Relaxed point defects in AlCrO3 (R-3)

Each is one defect in a periodic cell, named by the atoms that it adds and removes. Nearby atoms may have rearranged, and its site needn't be the most stable one. Unless it was free, the lattice is the bulk crystal's, which may come from another functional.

One Al vacancy (Al27Cr28O84, net moment 1 μB), relaxed in r2SCAN:
139
Lattice="7.2676 -1.3987 8.937 -4.8451 -5.5946 8.937 0 0 -26.8111" pbc="T T T"
O -0.925 -1.406 -21.209
Al 0.003 -2.774 -20.359
Al 2.423 -1.407 -19.868
O -1.47 -2.735 -19.048
O 0.78 -1.528 -19.04
Cr -2.389 -4.193 -18.07
Cr 0.005 -2.79 -17.69
O -0.917 -4.212 -16.719
O 1.725 -2.886 -16.717
O -0.783 -1.264 -16.718
O 4.11 -1.279 -16.71
Al 2.441 -1.392 -15.872
Al -2.505 -4.251 -15.399
O -1.485 -5.563 -14.567
O 0.773 -4.334 -14.568
O -1.737 -2.716 -14.579
O 3.125 -2.709 -14.567
O 0.94 -1.358 -14.572
O 5.725 -1.353 -14.426
Cr -0.015 -2.799 -13.609
Cr 4.828 -2.807 -13.573
Cr 7.266 -1.398 -13.41
Cr -0.002 -5.595 -13.214
Cr 2.42 -1.401 -13.221
O -3.167 -5.69 -12.272
O 1.473 -2.841 -12.25
O -0.709 -1.492 -12.251
O 1.715 -5.692 -12.231
O -0.79 -4.061 -12.25
O 4.065 -4.076 -12.222
O 4.116 -1.511 -12.219
Al -2.446 -4.204 -11.422
Al 2.414 -4.19 -11.399
Al -0.011 -2.792 -10.947
Al 4.836 -2.794 -10.931
O -1.743 -5.499 -10.111
O 3.122 -5.499 -10.068
O 0.938 -4.148 -10.104
O -1.652 -2.933 -10.102
O 3.191 -2.948 -10.081
O 0.703 -1.304 -10.103
O 5.553 -1.311 -10.103
Cr -0.02 -5.567 -9.133
Cr 2.424 -1.399 -9.133
Cr 7.267 -1.398 -9.132
Cr -2.433 -4.194 -8.753
Cr 2.396 -4.244 -8.72
O -3.36 -5.64 -7.781
O 1.427 -5.469 -7.821
O -0.74 -4.282 -7.781
O 4.104 -4.319 -7.773
O 1.649 -2.679 -7.791
O 3.905 -1.451 -7.779
O -0.945 -1.438 -7.776
Al -0.007 -2.81 -6.939
Al 4.841 -2.817 -6.935
Al 0.088 -5.637 -6.463
Al 2.424 -1.396 -6.47
Al 7.267 -1.398 -6.473
O -1.626 -5.74 -5.642
O 0.714 -4.097 -5.629
O -1.48 -2.757 -5.631
O 3.358 -2.751 -5.629
O 0.777 -1.534 -5.632
O 5.62 -1.534 -5.635
O 3.231 -5.679 -5.49
Cr -2.415 -4.207 -4.672
Cr 2.421 -4.176 -4.636
Cr 0 -2.798 -4.277
Cr 4.843 -2.794 -4.283
O -3.199 -5.461 -3.314
O 1.666 -5.491 -3.335
O -0.934 -4.247 -3.313
O 3.899 -4.207 -3.282
O 1.704 -2.882 -3.285
O -0.774 -1.262 -3.294
O 4.07 -1.254 -3.313
Al 0.017 -5.609 -2.485
Al 2.43 -1.395 -2.462
Al 7.267 -1.398 -2.474
Al -2.422 -4.207 -2.01
Al 2.428 -4.19 -1.994
O -1.48 -5.558 -1.165
O 3.355 -5.553 -1.166
O 0.787 -4.354 -1.174
O -1.723 -2.707 -1.167
O 5.786 -1.356 -1.166
O 3.118 -2.689 -1.143
O 0.943 -1.353 -1.131
Cr -0.016 -2.828 -0.196
Cr 4.842 -2.799 -0.196
Cr 0.002 -5.603 0.184
Cr 2.393 -1.352 0.218
Cr 7.267 -1.399 0.187
O -0.823 -1.624 1.117
O 4.121 -1.488 1.146
O -3.128 -5.693 1.161
O 1.718 -5.683 1.156
O -0.768 -4.094 1.156
O 4.058 -4.056 1.157
O 1.474 -2.793 1.164
Al -2.409 -4.195 1.998
Al 2.407 -4.183 2.002
Al 4.845 -2.801 2.467
Al -0.009 -2.698 2.475
O -1.719 -5.497 3.306
O 3.128 -5.5 3.302
O 0.938 -4.131 3.295
O -1.654 -2.927 3.308
O 3.205 -2.932 3.308
O 5.549 -1.305 3.304
O 0.731 -1.357 3.448
Cr 0.004 -5.581 4.265
Cr 2.438 -1.407 4.301
Cr 7.267 -1.398 4.283
Cr -2.424 -4.195 4.66
Cr 2.425 -4.196 4.654
O -3.366 -5.633 5.643
O 1.483 -5.634 5.624
O -0.701 -4.279 5.624
O 4.145 -4.296 5.624
O 1.672 -2.672 5.655
O 3.918 -1.434 5.652
Al 4.843 -2.806 6.476
Al 0.009 -5.588 6.927
Al 7.267 -1.398 6.954
O -1.64 -5.732 7.77
O 3.199 -5.732 7.771
O 0.707 -4.096 7.772
O 3.379 -2.755 7.793
O 5.623 -1.54 7.806
Cr 2.421 -4.193 8.741
Cr 4.898 -2.795 9.155
O -3.028 -5.496 10.054
O 1.648 -5.456 10.098
O 3.917 -4.225 10.083
Al -0.009 -5.582 10.935
Al 2.418 -4.195 11.404
O 3.362 -5.552 12.242
